Relaxed structures from a DFT study of these cases:
- an O vacancy with added S near the interface of amorphous Al2O3 on amorphous InGa3Zn2O8
- an O vacancy near the interface of amorphous Al2O3 on amorphous InGa3Zn2O8

They can include metastable forms and reference structures, such as a clean host or a free molecule. Learned potentials proposed many of the starting structures, and made any amorphous part.

A periodic cell (Al52Ga30In10O157SZn20, charge +2), relaxed in HSE06:
270
Lattice="11 0 0 0 11 0 0 0 25.3497" pbc="T T T"
Ga 8.306 3.889 0.222
O 7.885 9.371 0.196
O 0.289 9.894 0.284
In 2.527 3.866 0.379
O 5.514 7.118 0.386
Zn 7.569 0.324 0.67
Zn 3.623 0.646 0.694
Ga 5.537 5.233 0.904
Ga 9.594 9.08 0.919
Ga 3.422 7.286 0.989
O 3.678 5.422 1.118
O 8.899 5.472 1.051
O 5.893 3.236 1.172
In 10.95 6.176 1.224
O 1.515 7.7 1.186
O 3.016 2.289 1.643
O 8.983 2.838 1.601
Zn 10.923 2.864 1.671
O 3.289 10.083 1.741
O 0.371 0.988 1.767
Zn 1.445 9.666 1.902
O 6.286 0.366 2.146
O 8.993 10.549 2.101
O 0.701 4.484 2.31
O 9.846 7.77 2.301
Ga 6.057 2.105 2.583
O 5.997 5.56 2.723
Zn 8.248 6.36 2.699
O 3.973 7.775 2.725
O 7.219 8.001 2.928
Ga 10.281 0.369 3.139
Zn 8.691 3.608 3.298
Ga 2.832 1.999 3.422
Ga 5.63 7.305 3.394
Ga 3.869 9.86 3.447
In 7.291 9.995 3.388
O 0.354 9.813 3.583
O 4.653 2.553 3.794
Zn 4.775 4.593 3.842
O 0.94 6.742 3.865
Ga 10.676 8.055 3.933
O 7.253 2.416 3.958
Ga 1.244 4.831 4.022
O 2.891 0.342 4.128
O 9.948 1.825 4.278
O 8.671 5.219 4.259
Zn 2.795 7.125 4.257
O 5.454 9.664 4.333
O 1.734 2.946 4.498
O 3.087 5.205 4.569
O 8.609 10.635 4.886
O 3.006 8.886 4.991
Zn 1.623 10.277 5.075
Ga 8.27 1.464 5.242
O 5.216 7.157 5.197
Ga 5.497 2.435 5.487
O 5.899 4.251 5.569
O 9.943 7.946 5.585
O 0.463 4.687 5.736
Zn 10.652 2.909 5.796
Ga 4.673 8.812 5.954
O 6.606 1.109 6.099
In 7.805 4.941 6.154
In 2.403 3.829 6.405
Zn 4.801 5.771 6.446
O 8.698 2.833 6.533
Zn 10.69 6.286 6.548
O 4.033 2.427 6.63
In 9.013 9.471 6.607
O 0.552 10.247 6.63
O 4.571 10.41 6.964
O 7.011 9.06 7.154
O 0.918 2.451 7.315
Ga 6.357 10.779 7.411
O 9.139 5.68 7.479
O 1.192 7.079 7.466
Zn 1.488 0.589 7.619
O 3.461 5.084 7.618
O 6.323 5.866 7.708
O 4.21 7.995 7.726
Ga 0.787 8.775 7.773
O 8.646 0.178 7.927
Ga 4.414 1.882 8.319
In 7.994 2.18 8.53
Zn 2.811 6.685 8.529
O 10.019 8.924 8.507
Ga 3.842 9.745 8.596
O 6.081 1.161 8.698
In 6.144 7.765 8.727
O 3.092 0.728 8.769
O 2.038 9.429 8.902
Ga 0.301 2.622 9.062
Ga 5.591 4.777 9.084
Zn 8.886 5.023 9.255
O 0.208 0.74 9.392
O 7.209 3.949 9.4
O 4.47 3.284 9.532
Ga 9.569 10.753 9.55
O 9.649 3.105 9.591
O 5.458 9.657 9.559
O 1.496 3.801 9.799
O 4.869 6.267 9.909
Ga 9.508 7.857 9.977
O 7.713 7.492 10.115
O 10.168 6.194 10.248
Zn 1.867 0.073 10.254
O 8.223 0.844 10.433
O 2.225 6.802 10.549
Zn 6.241 0.172 10.563
Ga 3.046 3.225 10.67
O 9.779 9.433 10.969
In 0.806 5.293 11.114
O 2.913 9.865 11.273
O 2.514 1.66 11.452
Ga 4.122 6.128 11.594
In 9.201 2.223 11.695
Ga 2.246 8.278 11.681
O 3.192 4.533 11.95
Zn 7.358 6.849 11.869
O 5.373 0.699 12.196
O 10.687 0.684 12.209
O 10.963 3.276 12.247
O 5.771 5.881 12.395
S 8.421 4.616 12.498
Zn 3.633 0.062 12.579
Ga 10.524 9.897 12.614
O 3.552 7.499 12.749
Ga 1.179 1.616 12.762
O 0.725 8.443 12.82
O 0.763 5.639 13.15
O 8.076 1.704 13.452
O 5.469 3.257 13.5
Al 6.351 4.735 13.546
O 8.024 7.569 13.531
O 1.954 0.1 13.637
Ga 6.201 1.441 13.671
Zn 3.583 3.695 13.715
O 9.379 4.858 13.848
Al 0.212 4.075 13.86
O 1.683 2.898 13.984
Al 0.676 7.126 14.063
O 9.702 10.22 14.248
Ga 6.989 8.818 14.392
Al 3.721 7.547 14.518
O 6.538 10.565 14.457
Ga 9.169 1.006 14.754
O 4.105 5.763 14.943
Al 8.694 6.325 14.892
O 6.983 5.502 14.998
O 10.214 7.401 14.974
O 5.546 7.811 15.046
O 2.036 6.952 15.122
O 3.364 9.279 15.071
O 10.389 2.38 15.293
Al 2.031 10.492 15.297
O 5.524 1.634 15.492
Al 9.93 9.051 15.601
O 3.21 3.581 15.741
O 0.707 4.418 15.678
Al 1.593 2.681 15.845
Al 2.506 5.341 15.831
Al 5.485 6.176 16.04
O 8.198 8.658 15.976
O 2.167 1.04 16.143
O 0.564 9.685 16.073
Al 6.424 0.269 16.202
O 8.243 0.487 16.244
Al 9.84 3.759 16.418
O 9.045 5.364 16.431
Al 4.737 2.949 16.455
O 8.12 3.087 16.736
Al 4.118 9.159 16.692
O 5.617 4.434 16.833
O 5.742 9.77 16.882
Al 7.393 4.711 17.053
O 4.189 7.458 17.13
Al 6.898 8.444 17.129
O 6.786 6.656 17.266
O 2.875 10.1 17.469
Al 8.15 1.587 17.646
O 2.615 5.393 17.599
O 4.157 2.062 17.845
O 1.443 2.749 17.765
Al 1.093 9.578 17.839
Al 2.72 0.918 17.963
O 6.532 1.028 17.985
O 10.135 3.454 18.186
Al 2.984 6.982 18.312
O 1.497 7.905 18.267
O 10.367 9.135 18.434
Al 1.438 4.422 18.487
O 1.014 0.288 18.576
O 9.472 0.949 18.629
O 0.209 5.643 18.65
Al 0.007 1.921 18.65
O 7.212 8.579 18.801
O 7.669 4.829 18.903
Al 7.423 6.765 19.032
Al 10.86 7.406 19.049
Al 9.557 5.004 19.088
Al 5.207 1.504 19.209
O 9.156 6.794 19.165
Al 9.561 10.338 19.466
O 3.477 0.694 19.701
O 4.795 9.142 19.764
O 3.572 6.74 19.941
Al 6.467 9.75 19.945
O 6.093 2.871 20.143
O 2.056 4.255 20.173
O 6.111 6.392 20.153
O 0.628 1.947 20.299
O 8.127 10.274 20.41
Al 1.124 0.169 20.485
O 5.934 0.434 20.496
Al 6.235 4.633 20.507
O 2.044 9.623 20.516
Al 3.737 10.182 20.74
O 9.922 4.63 20.768
O 0.293 7.375 20.774
Al 5.038 7.661 20.912
O 10.551 10.451 20.878
Al 3.078 5.47 21
Al 1.467 3.019 21.329
O 4.511 4.531 21.432
Al 6.747 1.741 21.457
O 6.477 8.762 21.523
Al 1.773 8.122 21.596
Al 0.186 5.755 21.661
O 8.385 2.362 21.934
O 3.628 8.432 21.931
O 7.289 4.86 22.001
O 1.951 6.262 22.079
Al 7.859 9.684 22.05
Al 8.936 4.178 22.168
O 1.213 0.394 22.275
O 2.833 2.418 22.284
O 0.61 4.003 22.459
O 4.073 10.947 22.451
Al 10.794 10.236 22.648
Al 4.295 3.298 22.654
O 5.755 2.348 22.832
O 5.185 6.691 22.818
O 9.293 9.063 22.811
O 7.252 0.177 22.892
O 9.878 5.941 22.873
Al 2.656 0.802 23.071
O 0.931 8.847 23.078
Al 6.623 5.841 23.328
Al 8.668 1.567 23.51
Al 4.287 8.041 23.512
Al 5.518 10.909 23.507
Al 9.361 7.444 23.572
O 10.103 0.551 23.894
O 9.341 3.587 23.925
O 7.646 7.159 23.949
Al 0.094 3.96 24.102
O 5.509 9.226 24.102
O 4.163 3.512 24.395
O 2.97 7.995 24.646
O 2.193 0.531 24.709
O 6.647 4.638 24.708
Al 5.79 2.611 24.757
Al 1.138 8.385 24.805
O 5.185 0.898 24.92
O 7.595 1.968 24.881
O 0.966 5.157 25.018
O 10.36 7.69 25.006
Al 6.674 8.231 25.012
O 0.628 2.6 25.096
Al 0.495 0.754 25.255

A periodic cell (Al52Ga30In10O157SZn20, charge +1, net moment 1 μB), relaxed in HSE06:
270
Lattice="11 0 0 0 11 0 0 0 25.3497" pbc="T T T"
Ga 8.36 3.94 0.234
O 7.858 9.363 0.211
O 0.263 9.897 0.265
In 2.52 3.907 0.407
Zn 7.523 0.302 0.702
Zn 3.575 0.695 0.681
O 5.591 7.195 0.665
Ga 5.534 5.244 0.946
Ga 9.574 9.084 0.919
Ga 3.435 7.341 0.979
O 3.679 5.471 1.119
O 8.939 5.496 1.149
O 5.789 3.196 1.201
In 10.973 6.191 1.241
O 1.509 7.718 1.17
O 8.979 2.868 1.609
O 0.335 0.992 1.728
O 2.968 2.319 1.671
Zn 10.928 2.88 1.669
O 3.282 10.112 1.719
Zn 1.435 9.707 1.868
O 8.969 10.544 2.129
O 6.277 0.373 2.201
O 0.744 4.486 2.343
O 9.87 7.802 2.318
Ga 6.05 2.117 2.622
O 3.933 7.825 2.742
O 5.991 5.537 2.773
Zn 8.302 6.425 2.78
Ga 10.275 0.391 3.121
O 7.243 8.02 3.076
Zn 8.688 3.705 3.281
Ga 5.613 7.31 3.314
Ga 3.857 9.892 3.427
Ga 2.838 2.054 3.456
In 7.285 10.021 3.466
O 0.372 9.855 3.566
O 7.278 2.484 3.946
O 4.659 2.58 3.861
Zn 4.779 4.611 3.906
O 0.95 6.744 3.876
Ga 10.717 8.099 3.939
O 2.896 0.383 4.104
Ga 1.264 4.84 4.076
O 10.012 1.853 4.258
O 8.692 5.261 4.326
Zn 2.8 7.156 4.288
O 5.418 9.769 4.373
O 1.764 2.975 4.581
O 3.106 5.23 4.68
O 8.623 10.706 4.931
O 2.948 8.942 4.991
O 5.127 7.24 5.133
Zn 1.609 10.384 5.062
Ga 8.317 1.551 5.195
Ga 5.489 2.5 5.564
O 5.906 4.304 5.624
O 10.036 8.053 5.609
Zn 10.73 2.915 5.834
O 0.528 4.721 5.818
Ga 4.6 8.871 5.937
O 6.656 1.206 6.122
In 7.809 4.986 6.237
Zn 4.809 5.896 6.41
O 8.789 2.868 6.489
In 2.449 3.901 6.519
Zn 10.739 6.366 6.548
O 4.059 2.486 6.746
In 9.108 9.602 6.673
O 0.615 10.355 6.652
O 4.523 10.458 6.958
O 7.081 9.215 7.176
Ga 6.286 10.847 7.342
O 0.972 2.503 7.433
O 1.345 7.089 7.41
O 9.187 5.788 7.483
Zn 1.54 0.643 7.722
O 6.308 6.078 7.653
Ga 0.905 8.795 7.681
O 3.649 5.12 7.76
O 4.207 8.062 7.76
O 8.886 0.255 8.095
O 10.171 8.861 8.37
Ga 4.459 1.949 8.452
In 8.045 2.187 8.453
Ga 3.863 9.807 8.639
O 6.124 1.16 8.696
Zn 2.845 6.74 8.666
In 6.171 7.886 8.719
O 3.159 0.758 8.863
O 7.106 3.983 8.854
Ga 5.437 4.859 8.908
O 2.048 9.528 8.875
Ga 0.368 2.74 9.198
Zn 8.81 5.029 9.181
O 9.648 3.221 9.529
O 5.456 9.721 9.618
O 0.277 0.896 9.687
O 4.499 3.318 9.671
Ga 9.615 0.001 9.81
O 1.594 3.96 9.825
Ga 9.548 7.982 9.798
O 4.947 6.304 10.017
O 7.776 7.634 9.958
Zn 1.936 0.029 10.324
O 9.968 6.285 10.385
Zn 6.312 0.246 10.558
O 8.234 1.056 10.557
O 2.05 6.91 10.59
Ga 3.053 3.319 10.803
O 9.88 9.497 10.944
In 0.689 5.408 11.149
O 2.967 9.773 11.321
O 2.473 1.703 11.493
Zn 8.078 6.476 11.478
In 9.139 2.636 11.728
O 7.981 4.532 11.811
Ga 4.475 6.242 11.776
Ga 2.212 8.243 11.874
O 10.983 3.576 12.027
O 3.473 4.638 12.045
O 5.367 0.98 12.098
Zn 3.747 0.071 12.517
O 6.184 6.441 12.616
O 10.383 1.02 12.81
Ga 1.155 1.409 12.797
Ga 9.89 9.098 12.783
O 3.604 7.461 12.907
O 8.51 7.829 12.901
O 0.64 8.301 12.993
Al 7.048 4.904 13.251
O 0.648 5.661 13.261
Ga 6.239 1.878 13.415
O 8.071 1.732 13.468
O 5.826 3.671 13.523
O 2.066 10.981 13.547
Ga 6.826 8.104 13.673
Al 0.318 4.031 13.79
Zn 3.912 4.021 13.786
O 6.559 9.894 13.817
O 1.489 2.727 13.981
Al 0.666 7.047 14.294
S 9.091 3.804 14.367
O 9.711 9.951 14.403
Ga 9.46 0.834 14.541
Al 3.751 7.488 14.748
O 7.403 5.804 14.784
O 4.182 5.679 15.008
O 5.58 1.375 15.12
O 5.703 7.617 15.141
O 3.403 9.241 15.131
O 2.102 6.829 15.237
Al 2.064 10.435 15.198
Al 6.494 10.797 15.303
O 10.286 7.236 15.362
O 3.321 3.408 15.569
O 0.875 4.303 15.689
Al 1.519 2.512 15.802
Al 5.797 5.838 15.758
O 8.087 0.308 15.937
O 10.563 1.878 15.868
Al 2.533 5.152 15.853
Al 8.696 6.509 15.86
Al 9.964 8.976 15.931
O 0.682 9.636 16.043
O 2.315 0.949 16.062
O 8.26 8.254 16.118
Al 4.832 2.669 16.199
Al 9.709 3.363 16.545
O 5.842 4.136 16.492
O 5.757 9.803 16.544
Al 6.608 8.247 16.824
Al 4.111 9.291 16.778
O 8.982 5.069 16.897
O 8.066 2.756 17.137
O 4.167 7.587 17.114
O 6.789 6.387 17.2
Al 7.336 4.343 17.422
Al 7.997 1.068 17.546
O 2.62 5.286 17.6
O 2.919 10.164 17.603
O 4.401 1.908 17.683
O 1.607 2.586 17.759
Al 1.181 9.591 17.782
Al 2.76 0.995 17.916
O 10.289 9.082 18.14
O 10.37 3.418 18.24
Al 2.939 6.943 18.182
O 1.482 7.919 18.228
O 6.591 0.51 18.413
Al 1.304 4.315 18.404
O 9.473 0.764 18.472
O 6.936 8.507 18.543
O 1 0.202 18.584
Al 0.02 1.766 18.561
O 0.19 5.678 18.572
Al 9.545 5.024 18.995
Al 7.335 6.803 18.986
O 9.087 6.823 19.047
Al 10.848 7.396 18.956
O 7.583 4.772 19.116
Al 5.22 1.484 19.239
Al 9.572 10.223 19.367
O 4.737 9.327 19.606
Al 6.447 9.966 19.559
O 3.463 0.896 19.671
O 3.531 6.752 19.805
O 6.048 2.865 20.145
O 1.973 4.236 20.108
O 6.029 6.408 20.122
O 0.581 1.887 20.255
O 8.095 10.14 20.261
Al 1.097 0.137 20.485
Al 6.206 4.659 20.561
Al 4.961 7.813 20.604
O 2.174 9.711 20.594
O 5.759 0.421 20.684
O 9.87 4.684 20.704
O 0.281 7.443 20.674
Al 3.849 10.431 20.693
O 10.56 10.304 20.783
Al 3.029 5.476 20.88
Al 1.395 3.008 21.277
O 4.452 4.558 21.408
O 6.36 8.701 21.405
Al 6.661 1.776 21.503
Al 1.805 8.134 21.543
Al 0.139 5.799 21.573
O 3.684 8.21 21.871
Al 7.726 9.604 21.907
O 8.334 2.343 21.978
O 7.262 4.86 22.043
O 1.892 6.246 21.97
Al 8.939 4.191 22.16
O 1.098 0.403 22.276
O 2.77 2.429 22.273
O 0.51 3.981 22.409
O 3.978 10.91 22.499
Al 10.721 10.18 22.6
Al 4.221 3.351 22.678
O 9.193 9.054 22.726
O 9.866 6.018 22.789
O 7.199 0.116 22.853
O 5.706 2.419 22.86
O 0.898 8.82 23.035
Al 2.561 0.807 23.06
Al 6.647 5.768 23.442
O 5.09 6.415 23.356
Al 8.536 1.387 23.481
Al 4.282 7.92 23.476
Al 5.456 10.829 23.512
Al 9.332 7.47 23.551
O 10.029 0.485 23.869
O 9.314 3.746 23.946
O 7.648 7.126 23.999
Al 0.077 3.97 24.08
O 5.494 9.143 24.065
O 4.112 3.478 24.428
O 2.962 8.036 24.629
O 2.139 0.551 24.707
Al 5.763 2.581 24.785
O 6.694 4.603 24.832
Al 1.123 8.391 24.78
O 5.169 0.852 24.915
O 7.576 1.911 24.879
O 0.96 5.157 25.013
O 10.338 7.703 24.988
Al 6.652 8.2 25.037
O 0.56 2.599 25.073
Al 0.431 0.758 25.224

A periodic cell (Al52Ga30In10O157SZn20, charge +1, net moment 1 μB), relaxed in HSE06:
270
Lattice="11 0 0 0 11 0 0 0 25.3497" pbc="T T T"
Ga 8.357 3.928 0.228
O 7.86 9.366 0.212
O 0.262 9.902 0.271
In 2.523 3.909 0.41
Zn 7.522 0.303 0.7
Zn 3.571 0.691 0.679
O 5.595 7.203 0.67
Ga 5.538 5.253 0.945
Ga 9.575 9.086 0.918
Ga 3.434 7.346 0.985
O 3.682 5.476 1.119
O 8.942 5.489 1.133
O 5.793 3.198 1.202
In 10.972 6.192 1.23
O 1.508 7.721 1.172
O 8.983 2.857 1.603
O 0.333 0.992 1.74
O 2.965 2.315 1.671
Zn 10.934 2.882 1.666
O 3.278 10.113 1.727
Zn 1.43 9.71 1.876
O 8.972 10.543 2.134
O 6.283 0.37 2.203
O 0.743 4.49 2.341
O 9.871 7.798 2.312
Ga 6.055 2.114 2.619
O 5.992 5.538 2.776
Zn 8.297 6.419 2.754
O 3.933 7.822 2.753
Ga 10.27 0.394 3.134
O 7.249 8.014 3.083
Zn 8.7 3.681 3.279
Ga 5.616 7.311 3.327
Ga 3.855 9.886 3.435
Ga 2.837 2.042 3.456
In 7.292 10.018 3.468
O 0.368 9.853 3.575
O 4.659 2.572 3.853
Zn 4.776 4.603 3.897
O 0.949 6.743 3.893
Ga 10.71 8.095 3.938
O 7.278 2.476 3.953
O 2.891 0.374 4.117
Ga 1.266 4.834 4.073
O 9.999 1.861 4.276
O 8.711 5.255 4.298
Zn 2.8 7.153 4.301
O 5.423 9.752 4.367
O 1.765 2.971 4.575
O 3.106 5.226 4.67
O 8.634 10.704 4.934
O 2.958 8.936 5.009
Zn 1.606 10.367 5.075
Ga 8.307 1.545 5.219
O 5.147 7.229 5.151
Ga 5.498 2.482 5.549
O 5.92 4.289 5.616
O 10.022 8.043 5.606
Zn 10.716 2.912 5.85
O 0.524 4.71 5.815
Ga 4.619 8.867 5.943
O 6.648 1.175 6.114
In 7.827 4.993 6.189
Zn 4.827 5.866 6.413
O 8.758 2.878 6.522
In 2.445 3.886 6.517
Zn 10.748 6.365 6.527
O 4.062 2.477 6.724
In 9.128 9.604 6.678
O 0.584 10.331 6.654
O 4.56 10.45 6.967
O 7.109 9.192 7.201
O 0.957 2.481 7.427
O 1.339 7.084 7.412
Ga 6.325 10.834 7.376
O 9.191 5.783 7.461
Zn 1.522 0.618 7.73
O 3.643 5.109 7.741
O 6.328 6.018 7.668
Ga 0.894 8.782 7.703
O 4.23 8.056 7.766
O 8.859 0.263 8.103
Ga 4.464 1.939 8.424
O 10.16 8.853 8.403
In 8.051 2.225 8.522
Zn 2.872 6.733 8.634
Ga 3.881 9.804 8.638
O 6.14 1.183 8.697
In 6.182 7.857 8.729
O 3.167 0.755 8.845
O 2.056 9.544 8.856
Ga 5.464 4.85 8.953
O 7.14 4.008 9.114
Ga 0.367 2.727 9.2
Zn 8.834 5.063 9.168
O 9.669 3.244 9.57
O 4.506 3.307 9.644
O 5.493 9.726 9.6
O 0.273 0.878 9.679
O 1.62 3.947 9.775
Ga 9.516 7.969 9.823
Ga 9.603 10.996 9.811
O 4.931 6.31 10.008
O 7.767 7.517 9.989
Zn 1.958 0.047 10.319
O 9.973 6.277 10.43
O 2.093 6.929 10.541
Zn 6.32 0.257 10.565
O 8.25 1.075 10.575
Ga 3.064 3.302 10.777
O 9.804 9.491 10.963
In 0.747 5.412 11.08
O 2.99 9.777 11.295
O 2.475 1.693 11.47
Zn 8.122 6.432 11.574
In 9.194 2.593 11.826
Ga 4.421 6.249 11.76
Ga 2.212 8.255 11.836
O 0.048 3.594 12.004
O 3.477 4.62 12.013
O 5.37 0.949 12.105
O 8.12 4.523 12.194
Zn 3.774 0.022 12.542
O 6.145 6.429 12.59
O 10.413 1.048 12.83
Ga 1.192 1.399 12.807
Ga 9.87 9.094 12.801
O 3.591 7.487 12.895
O 0.63 8.311 12.931
O 8.491 7.802 12.968
O 0.986 5.695 13.164
Al 6.835 4.923 13.33
Ga 6.249 1.842 13.428
O 8.064 1.779 13.501
O 5.716 3.608 13.494
O 2.083 10.964 13.551
Al 0.519 4.098 13.706
Ga 6.805 8.127 13.714
Zn 3.8 3.945 13.776
O 6.544 9.912 13.834
O 1.623 2.743 13.941
Al 0.749 7.055 14.225
S 9.424 4.38 14.334
O 9.685 9.976 14.396
Ga 9.409 0.88 14.541
Al 3.754 7.517 14.741
O 7.224 5.693 14.87
O 4.15 5.681 14.979
O 5.57 1.366 15.144
O 5.676 7.623 15.147
O 3.438 9.277 15.129
Al 2.071 10.439 15.217
O 2.116 6.902 15.272
O 10.355 7.26 15.259
Al 6.482 10.796 15.335
O 3.319 3.415 15.617
O 0.949 4.354 15.618
Al 8.801 6.37 15.593
O 10.502 1.992 15.771
Al 1.546 2.566 15.794
Al 2.557 5.208 15.859
Al 5.69 5.857 15.863
Al 9.963 8.941 15.885
O 8.078 0.301 15.956
O 8.277 8.113 16.032
O 0.669 9.642 16.032
O 2.262 0.97 16.065
Al 4.821 2.665 16.223
Al 9.643 3.405 16.53
O 5.76 4.144 16.572
O 5.788 9.768 16.57
Al 6.674 8.212 16.829
Al 4.129 9.283 16.791
O 8.942 5.12 16.92
O 8.009 2.797 17.055
O 4.131 7.574 17.102
O 6.66 6.385 17.302
Al 7.292 4.41 17.422
Al 7.977 1.111 17.536
O 2.612 5.309 17.609
O 2.903 10.164 17.574
O 4.366 1.881 17.691
O 1.572 2.619 17.753
Al 1.154 9.595 17.77
Al 2.73 0.992 17.914
O 10.266 9.088 18.138
O 10.315 3.426 18.218
Al 2.915 6.963 18.196
O 1.458 7.933 18.248
O 6.582 0.542 18.414
Al 1.308 4.341 18.415
O 9.461 0.796 18.454
O 6.997 8.536 18.543
O 0.987 0.218 18.567
Al 0.002 1.797 18.562
O 0.173 5.683 18.571
Al 9.524 5.029 19.002
Al 7.329 6.817 19.01
Al 10.823 7.403 18.973
O 7.574 4.759 19.135
O 9.076 6.823 19.117
Al 5.194 1.488 19.245
Al 9.56 10.249 19.352
O 4.738 9.327 19.583
Al 6.452 9.978 19.552
O 3.427 0.892 19.681
O 3.527 6.764 19.812
O 1.975 4.25 20.113
O 0.577 1.902 20.249
O 6.025 2.863 20.155
O 6.032 6.42 20.154
O 8.093 10.195 20.267
Al 1.107 0.148 20.47
Al 6.207 4.661 20.561
Al 4.96 7.823 20.604
O 2.172 9.711 20.591
O 5.732 0.419 20.681
O 9.879 4.67 20.708
O 0.282 7.44 20.686
Al 3.851 10.428 20.693
O 10.563 10.315 20.764
Al 3.033 5.487 20.89
Al 1.399 3.013 21.277
O 4.451 4.566 21.417
O 6.362 8.729 21.386
Al 6.651 1.77 21.503
Al 1.804 8.139 21.543
Al 0.142 5.797 21.58
O 3.69 8.225 21.872
Al 7.728 9.623 21.901
O 8.326 2.344 21.969
O 7.261 4.858 22.048
O 1.898 6.256 21.982
Al 8.933 4.186 22.153
O 1.096 0.414 22.263
O 2.773 2.431 22.272
O 0.526 3.988 22.414
O 3.973 10.91 22.504
Al 10.722 10.19 22.584
Al 4.221 3.353 22.68
O 9.194 9.062 22.715
O 9.867 6.015 22.795
O 7.193 0.128 22.851
O 5.701 2.414 22.865
O 0.899 8.834 23.035
Al 2.557 0.809 23.057
Al 6.647 5.773 23.44
O 5.091 6.426 23.365
Al 8.539 1.402 23.479
Al 9.334 7.476 23.542
Al 4.281 7.928 23.479
Al 5.453 10.835 23.513
O 10.029 0.491 23.865
O 9.315 3.727 23.937
O 7.649 7.133 23.993
Al 0.078 3.968 24.079
O 5.497 9.149 24.064
O 4.112 3.48 24.431
O 2.963 8.046 24.634
O 2.134 0.549 24.704
Al 5.759 2.581 24.787
O 6.693 4.608 24.831
Al 1.123 8.401 24.78
O 5.169 0.852 24.922
O 7.574 1.916 24.879
O 0.962 5.153 25.013
O 10.339 7.71 24.983
Al 6.653 8.204 25.033
O 0.559 2.598 25.076
Al 0.428 0.758 25.226
